Relaxed structures: MgTi on amorphous ZrO2

The learned potential PET-MAD made the oxide and the electrode by melting and quenching. DFT then relaxed the atoms toward forces of 0.1 eV/Å.

A periodic stack of oxide and electrode (Mg30O84Ti29Zr42), relaxed in r2SCAN:
185
Lattice="10.5 0 0 0 10.5 0 0 0 25.6062" pbc="T T T"
Zr 7.86 1.363 0.399
O 0.655 4.671 0.408
Zr 4.066 9.995 0.489
Zr 3.762 2.819 0.625
Zr 6.66 8.069 0.609
O 7.263 3.496 0.848
O 6.849 10.117 0.969
O 1.859 2.135 1.2
O 5.669 6.249 1.2
O 2.229 9.749 1.248
O 9.713 2.324 1.302
Zr 0.283 6.318 1.287
O 4.842 8.518 1.624
O 4.508 1.205 1.807
O 2.105 7.074 1.776
O 3.823 4.371 1.919
O 10.425 10.137 1.966
O 9.171 5.339 2.219
O 7.87 7.929 2.268
Zr 4.032 6.819 2.49
O 7.545 1.506 2.649
Zr 8.335 3.461 2.587
Zr 8.324 9.994 2.601
Zr 0.827 1.649 2.834
Zr 1.402 8.83 3.037
O 10.374 7.468 3.112
Zr 5.554 1.091 3.639
O 3.355 8.504 3.699
O 9.999 2.909 3.752
O 5.678 3.145 3.79
Zr 8.66 6.596 3.796
O 6.564 9.887 3.902
O 1.474 0.141 4.05
Zr 3.727 4.115 3.992
O 2.243 2.746 4.089
O 2.449 5.692 4.133
O 5.007 6.005 4.1
O 7.95 4.55 4.362
O 9.142 10.323 4.506
O 4.055 0.828 5.011
O 7.536 7.483 5.284
O 1.178 8.498 5.284
O 9.933 5.921 5.493
Zr 3.33 9.471 5.546
Zr 10.032 3.697 5.62
Zr 6.577 3.499 5.684
O 6.684 1.412 5.761
Zr 1.562 6.412 5.774
Zr 7.378 9.85 5.846
O 4.313 3.553 5.95
Zr 5.482 7.007 5.913
Zr 0.155 10.275 5.879
O 0.342 1.832 6.099
O 3.4 7.447 6.207
O 5.381 9.11 6.206
Zr 2.488 2.192 6.298
O 1.348 4.237 6.42
O 2.113 0.112 6.783
O 8.468 3.604 6.786
O 6.385 5.31 6.8
Mg 8.346 6.231 6.862
O 9.166 9.563 6.97
Mg 5.565 1.503 7.822
Ti 4.562 4.315 7.791
Ti 3.411 6.844 8.12
Ti 1.89 4.64 8.306
Ti 5.589 9.067 8.296
Mg 8.618 8.655 8.618
Mg 7.906 3.783 8.69
Mg 2.634 10.223 8.734
Ti 6.055 6.474 8.831
Mg 7.707 0.839 9.632
Mg 0.384 2.022 9.691
Ti 3.179 2.671 9.764
Mg 1.086 7.496 9.761
Ti 4.017 5.198 10.234
Mg 8.735 6.198 10.444
Ti 4.285 8.134 10.4
Ti 5.066 0.365 10.496
Ti 5.738 3.084 10.534
Ti 6.813 8.698 10.977
Ti 1.155 4.897 11.174
Mg 9.609 9.975 11.304
Mg 8.734 2.875 11.615
Mg 2.116 9.803 11.95
Ti 5.727 6.347 12.341
Ti 3.489 4.245 12.502
Ti 2.867 6.861 12.47
Ti 7.026 0.544 12.596
Ti 0.077 7.473 12.682
Mg 4.048 1.439 12.816
Ti 4.981 9.005 12.894
Mg 0.943 2.339 12.975
Mg 8.787 5.277 13.341
Mg 6.212 3.535 13.531
Ti 7.73 8.312 13.56
Ti 1.195 5.313 13.986
Mg 10.29 10.178 14.187
Ti 8.595 2.068 14.73
Ti 3.954 5.927 14.712
Ti 1.94 7.955 14.807
Mg 5.765 0.775 15.144
Ti 6.665 6.132 15.1
Mg 2.701 0.259 15.263
Ti 9.757 7.414 15.287
Ti 5.07 8.254 15.443
Mg 3.389 3.202 15.462
Ti 0.442 2.408 16.07
Mg 7.968 9.797 16.125
Mg 9.205 4.674 16.36
Mg 6.477 3.51 16.502
Mg 1.732 5.682 16.733
Ti 0.218 10.335 17.18
Ti 8.569 1.704 17.521
Mg 4.784 5.778 17.477
Mg 7.512 7.149 17.518
Mg 2.933 8.648 17.508
Mg 2.547 1.441 18.006
Mg 5.632 0.961 18.109
O 6.672 2.673 18.321
Mg 10.493 7.544 18.27
O 1.614 6.339 18.796
O 1.195 10.479 18.867
O 9.53 5.945 19.162
O 4.202 5.164 19.349
O 4.045 1.487 19.399
O 1.761 2.78 19.384
Zr 0.487 4.585 19.365
O 7.4 7.788 19.388
O 3.427 8.503 19.447
Zr 8.011 9.784 19.512
O 8.469 1.354 19.61
Zr 0.059 1.566 19.633
O 6.037 10.236 19.634
Zr 7.531 3.134 20.094
O 9.957 8.48 20.2
Zr 3.66 3.363 20.251
Zr 3.007 6.647 20.261
Zr 4.258 10.063 20.515
O 9.739 3.48 20.733
Zr 8.616 6.888 20.692
O 1.958 4.809 20.948
O 7.617 5.07 20.91
O 5.623 3.434 21.208
Zr 0.82 9.309 21.473
O 2.5 0.037 21.59
O 10.396 0.72 21.554
O 2.104 7.744 21.845
O 7.918 9.974 21.774
O 4.785 8.514 21.913
O 7.819 2.308 22.04
O 3.987 5.837 22.008
O 3.324 2.823 22.219
Zr 6.025 5.681 22.228
O 5.044 0.616 22.301
O 7.262 7.359 22.297
O 9.554 6.097 22.524
Zr 9.101 4.007 22.629
Zr 6.352 9.412 22.967
Zr 9.062 0.622 23.113
Zr 5.961 2.34 23.102
Zr 2.367 4.6 23.079
O 10.259 9.117 23.218
Zr 2.84 1.103 23.324
O 0.493 3.976 23.33
O 7.117 4.405 23.429
Zr 3.609 7.657 23.513
O 7.024 0.79 23.986
O 5.396 6.354 24.038
Zr 9.038 7.434 23.961
O 1.028 1.006 24.204
O 9.133 2.549 24.204
O 2.52 6.191 24.241
O 2.598 9.402 24.317
O 7.643 8.747 24.445
O 2.513 3.138 24.582
O 5.075 8.853 24.633
O 5.12 3.507 24.746
O 4.188 1.124 24.818
O 9.366 0.142 25.156
Zr 0.459 2.861 25.251
O 8.012 6.35 25.327
Zr 6.407 5.009 25.405
Zr 0.669 9.745 25.405
O 10.432 7.782 25.516

A periodic stack of oxide and electrode (Mg30O84Ti29Zr42), relaxed in r2SCAN:
185
Lattice="10.5 0 0 0 10.5 0 0 0 26.119" pbc="T T T"
Zr 7.986 2.801 0.133
O 9.09 4.581 0.065
Zr 6.45 6.763 0.188
O 0.635 1.398 0.402
O 6.032 2.125 0.662
Zr 2.164 2.748 0.689
O 4.446 6.909 0.712
O 8.393 0.966 0.949
O 6.647 4.789 1.016
O 6.629 9.252 1.179
O 2.208 7.679 1.331
O 8.151 6.994 1.419
Zr 5.042 3.841 1.721
O 9.428 9.345 1.702
O 3.559 1.66 1.831
O 2.605 4.627 1.756
Zr 5.469 0.501 1.881
Zr 8.924 5.188 2.145
Zr 10.051 1.007 2.166
O 8.701 3.069 2.167
O 0.278 6.067 2.274
O 4.018 9.454 2.302
Zr 0.505 8.135 2.51
O 1.141 2.47 2.609
O 1.123 10.206 2.735
Zr 3.931 7.538 2.827
O 5.992 7.222 2.898
Zr 7.576 8.545 2.912
O 5.691 2.417 3.045
O 6.757 10.409 3.417
Zr 2.529 0.999 3.549
O 4.763 4.829 3.504
Zr 1.483 4.426 3.564
O 7.603 5.005 3.796
O 10.071 4.287 3.937
O 2.015 7.774 3.9
O 9.417 7.982 3.951
O 9.487 1.283 4.102
O 2.808 2.986 4.393
Zr 8.444 3.051 4.391
O 4.258 0.722 4.731
Zr 4.877 3.086 4.804
Zr 6.217 6.188 4.833
O 4.296 7.18 4.89
O 6.997 8.385 4.979
O 1.607 0.609 5.363
O 6.785 2.05 5.374
O 1.986 5.287 5.409
Zr 6.606 0.031 5.484
Zr 2.369 7.262 5.809
O 5.66 4.613 5.953
Zr 8.959 8.06 5.955
O 8.573 10.152 6.124
Zr 10.279 0.994 6.229
O 9.345 2.81 6.19
O 7.891 6.417 6.316
O 0.47 7.886 6.42
Zr 3.303 0.588 6.668
O 4.041 2.59 6.739
Mg 2.327 3.767 6.718
O 2.981 8.958 6.979
O 5.37 10.403 7.134
Mg 5.447 3.725 7.705
Mg 8.67 3.045 8.027
Mg 1.134 9.003 8.046
Mg 4.698 8.596 8.085
Mg 7.491 5.936 8.204
Mg 1.204 2.01 8.916
Mg 6.226 1.002 8.968
Mg 9.424 0.22 9.377
Mg 7.384 8.534 9.689
Mg 3.532 4.448 9.781
Mg 0.428 5.074 9.754
Ti 6.75 3.791 10.165
Mg 2.636 7.348 10.402
Ti 5.656 6.384 10.474
Ti 9.154 2.825 10.872
Mg 4.761 9.702 11.013
Mg 1.616 10.153 10.987
Ti 8.361 5.854 11.268
Ti 4.989 2.325 11.627
Ti 7.489 0.246 11.661
Mg 1.689 3.005 11.75
Ti 9.382 8.674 11.813
Ti 6.35 4.838 12.627
Mg 3.509 5.325 12.646
Mg 0.788 6.229 12.605
Ti 6.817 7.934 12.553
Ti 10.053 1.106 12.684
Ti 7.456 2.425 13.093
Mg 3.591 8.338 13.274
Mg 2.754 0.796 13.367
Ti 9.741 3.952 13.369
Ti 0.745 8.988 13.839
Ti 5.647 0.341 13.857
Ti 8.951 7.082 14.016
Ti 4.556 2.986 14.083
Ti 8.484 10.03 14.244
Ti 1.705 3.633 14.61
Mg 5.303 6.606 14.818
Ti 7.627 4.646 14.946
Ti 0.599 0.797 15.31
Ti 2.113 6.578 15.333
Ti 9.103 2.404 15.605
Ti 10.231 5.353 15.734
Ti 6.472 1.909 15.916
Ti 3.708 1.378 16.027
Ti 2.644 9.297 16.085
Ti 10.413 8.437 16.224
Mg 7.599 7.502 16.5
Ti 5.445 9.876 16.533
Mg 4.447 4.228 16.637
Ti 8.181 10.402 17.158
Mg 1.321 3.112 17.38
Mg 8.063 4.307 17.637
Mg 4.688 7.211 17.595
Mg 0.593 0.067 18.117
Mg 1.749 6.91 18.189
Mg 3.584 0.321 18.778
Zr 6.442 1.851 18.851
O 8.013 0.502 19.026
Mg 9.401 7.577 19.039
O 7.71 3.442 19.32
O 5.116 6.802 19.52
O 2.376 5.515 19.714
O 4.944 3.079 19.926
O 0.889 7.666 19.855
Zr 4.253 5.002 20.044
O 5.31 0.363 20.058
O 0.381 0.162 20.151
O 7.723 8.435 20.204
Zr 5.554 8.65 20.207
O 0.137 3.841 20.492
O 9.346 6.074 20.59
Zr 8.883 10.255 20.732
O 2.763 0.72 20.758
Zr 0.989 2.043 21.041
Zr 8.581 3.985 21
Zr 0.855 5.821 20.999
Zr 1.731 9.189 21.074
O 3.738 8.581 21.315
Zr 4.399 1.805 21.479
O 9.288 1.773 21.503
O 2.751 3.21 21.475
O 7.152 5.476 21.58
O 9.785 8.68 21.798
O 6.761 2.79 21.886
Zr 8.151 7.267 21.937
O 4.505 5.527 21.988
O 6.17 8.037 22.24
O 1.719 7.347 22.348
O 7.559 10.42 22.302
O 0.948 4.907 22.861
O 1.33 9.966 22.906
O 0.983 2.198 23.043
Zr 3.706 7.193 23.046
O 8.668 4.052 23.124
Zr 6.145 4.51 23.095
O 4.939 0.669 23.168
Zr 7.976 1.781 23.215
O 4.478 3.156 23.285
O 9.38 6.774 23.518
Zr 2.484 3.668 23.576
Zr 6.115 9.542 23.663
Zr 0.523 8.216 23.936
O 3.219 5.561 24.247
Zr 10.024 5.005 24.394
O 4.467 8.523 24.352
Zr 0.74 0.805 24.539
O 6.726 3 24.531
O 6.273 5.845 24.545
O 9.747 9.736 24.641
O 9.33 2.054 24.744
O 7.108 0.477 24.791
O 2.67 1.83 24.887
Zr 4.901 1.861 24.996
O 7.211 8.292 24.962
O 0.585 6.663 25.34
O 1.303 4.12 25.394
O 1.649 9.562 25.396
O 4.641 0.084 26.005
O 4.023 3.566 26.028
Zr 8.269 9.706 26.02
Zr 2.366 5.982 26.059
Zr 3.345 8.931 26.085

A periodic stack of oxide and electrode (Mg30O84Ti29Zr42), relaxed in r2SCAN:
185
Lattice="10.5 0 0 0 10.5 0 0 0 26.2347" pbc="T T T"
Zr 9.043 8.812 0.247
Zr 7.225 5.581 0.315
O 2.726 0.227 0.449
Zr 10.075 3.906 0.397
Zr 3.85 7.192 0.453
O 5.033 8.909 0.519
O 8.677 2.221 0.646
O 1.274 2.533 0.647
O 2.069 8.021 0.976
Zr 6.56 2.07 1.093
O 7.606 7.587 1.12
O 0.146 10.237 1.071
O 1.006 4.92 1.337
O 5.452 6.223 1.305
O 6.493 4.026 1.637
O 3.432 3.763 1.727
O 10.066 7.691 1.68
O 8.037 10.058 1.7
O 8.712 5.189 1.825
O 5.36 0.674 1.935
Zr 2.056 9.705 2.134
Zr 6.199 9.235 2.239
Zr 9.532 1.026 2.372
Zr 1.177 6.569 2.425
O 3.318 6.562 2.553
O 10.05 3.034 2.684
Zr 4.747 4.921 2.721
Zr 1.795 3.057 2.75
O 7.616 1.842 3.034
O 1.277 0.982 3.118
Zr 8.594 7.07 3.07
O 4.013 9.297 3.15
Zr 8.048 3.848 3.316
O 6.579 7.716 3.566
O 1.598 8.418 3.705
O 1.729 4.655 3.912
O 10.38 6.418 3.941
O 3.561 2.53 4.037
O 6.012 3.896 3.983
O 6.39 10.173 4.248
O 9.484 0.497 4.307
Zr 4.421 0.677 4.296
O 8 5.578 4.398
Zr 3.495 7.526 4.505
O 4.338 5.61 4.658
O 8.863 8.257 4.767
O 2.861 0.123 5.337
Zr 0.881 0.664 5.321
Zr 7.7 1.152 5.26
O 8.329 3.154 5.296
Zr 6.874 8.44 5.542
O 5.618 1.714 5.634
Zr 4.826 3.646 5.611
O 2.026 6.789 5.749
Zr 0.073 7.556 5.735
O 0.96 2.638 5.864
Zr 1.48 4.624 5.909
O 4.808 8.19 5.917
Zr 8.044 4.951 6.354
O 0.512 9.46 6.466
O 10.135 5.574 6.565
O 7.691 10.035 6.581
O 7.346 6.871 6.748
O 3.202 4.117 6.781
O 6.222 4.258 6.916
Ti 9.372 10.119 7.616
Mg 4.273 7.697 7.795
Mg 0.522 2.178 7.853
Ti 1.455 9.394 8.332
Mg 10.124 5.494 8.688
Mg 7.426 7.199 8.735
Mg 3.092 4.066 8.8
Mg 6.229 4.279 8.877
Mg 8.499 2.448 9.245
Mg 2.107 6.735 9.677
Ti 9.925 8.37 9.845
Ti 0.02 0.396 10.128
Mg 2.843 1.173 10.075
Mg 7.691 10.184 10.059
Mg 4.833 9.164 10.436
Mg 5.016 6.167 10.575
Mg 0.612 3.51 10.721
Mg 5.777 2.308 11.036
Ti 8.203 4.912 11.047
Mg 1.863 8.962 11.529
Ti 7.564 7.596 11.641
Ti 10.385 6.542 11.728
Mg 8.698 2.031 12.438
Ti 9.588 9.328 12.494
Ti 3.168 3.131 12.618
Ti 3.921 0.426 12.737
Mg 2.848 6.074 12.83
Ti 6.72 10.202 12.8
Ti 1.165 1.013 12.951
Ti 5.968 4.973 12.993
Ti 5.159 7.877 13.226
Ti 0.353 4.331 13.502
Ti 8.573 5.931 13.624
Ti 5.62 2.21 13.955
Ti 0.697 7.044 14.385
Ti 7.634 8.475 14.378
Ti 2.667 9.252 14.357
Ti 7.769 3.652 14.795
Ti 3.016 1.675 14.902
Ti 4.213 4.396 14.95
Ti 5.284 9.928 15.086
Ti 7.834 0.733 15.197
Mg 10.454 9.823 15.268
Ti 6.428 6.081 15.453
Mg 0.06 2.247 15.562
Ti 3.829 7.226 15.583
Ti 1.878 4.697 15.841
Ti 9.893 5.097 15.931
Mg 5.633 2.229 16.725
Mg 8.93 7.676 16.777
Mg 1.414 7.411 17.234
Mg 3.366 9.9 17.434
Mg 4.162 5.412 17.704
Mg 5.953 7.978 17.666
Mg 2.644 2.503 17.766
Mg 7.531 4.955 17.772
Mg 0.483 0.034 18.15
Mg 8.007 0.056 18.273
Mg 10.12 3.041 18.391
O 4.032 9.799 19.407
O 9.636 9.713 19.457
O 7.612 5.485 19.651
O 3.942 5.713 19.738
O 5.629 7.708 19.714
O 2.751 2.713 19.808
Zr 3.332 7.842 19.84
O 0.117 4.334 19.862
Zr 2.111 4.669 20.064
O 7.349 0.399 20.227
O 1.616 6.759 20.159
Zr 2.754 0.778 20.348
Zr 0.187 8.228 20.546
O 5.614 3.732 20.652
Zr 5.861 5.736 20.684
Zr 5.777 9.575 20.69
O 8.508 2.755 20.797
Zr 9.545 0.821 20.905
Zr 8.992 4.828 21.017
O 4.862 0.864 21.229
O 1.988 9.224 21.158
Zr 6.531 2.134 21.251
O 0.812 1.596 21.702
O 9.74 6.729 21.742
O 4.345 8.513 21.891
O 9.994 9.515 21.958
O 2.225 4.457 22.104
O 7.281 5.269 22.229
O 6.981 8.716 22.234
O 4.889 6.048 22.615
O 8.355 0.815 22.813
O 9.869 4.319 22.83
Zr 1.007 3.078 23.097
O 6.647 2.6 23.196
O 1.599 7.127 23.215
Zr 2.673 8.936 23.168
Zr 8.631 9.347 23.429
Zr 6.084 4.503 23.704
Zr 3.081 5.697 23.72
Zr 5.697 8.047 23.742
Zr 10.324 6.132 23.789
O 4.167 3.967 24.096
O 4.475 9.881 24.078
O 1.459 10.022 24.219
O 2.202 2.107 24.474
O 1.292 4.742 24.546
O 3.744 7.567 24.532
Zr 8.1 1.875 24.598
O 9.671 7.924 24.63
O 10.133 2.486 24.753
O 7.199 8.805 24.832
O 6.257 6.27 24.87
O 9.288 0.018 25.124
O 7.17 3.765 25.369
Zr 0.842 0.818 25.538
O 9.263 5.406 25.507
O 6.664 0.889 25.644
O 3.296 5.482 25.85
Zr 4.599 0.241 25.851
Zr 3.065 3.428 25.877
O 4.662 2.287 26.2
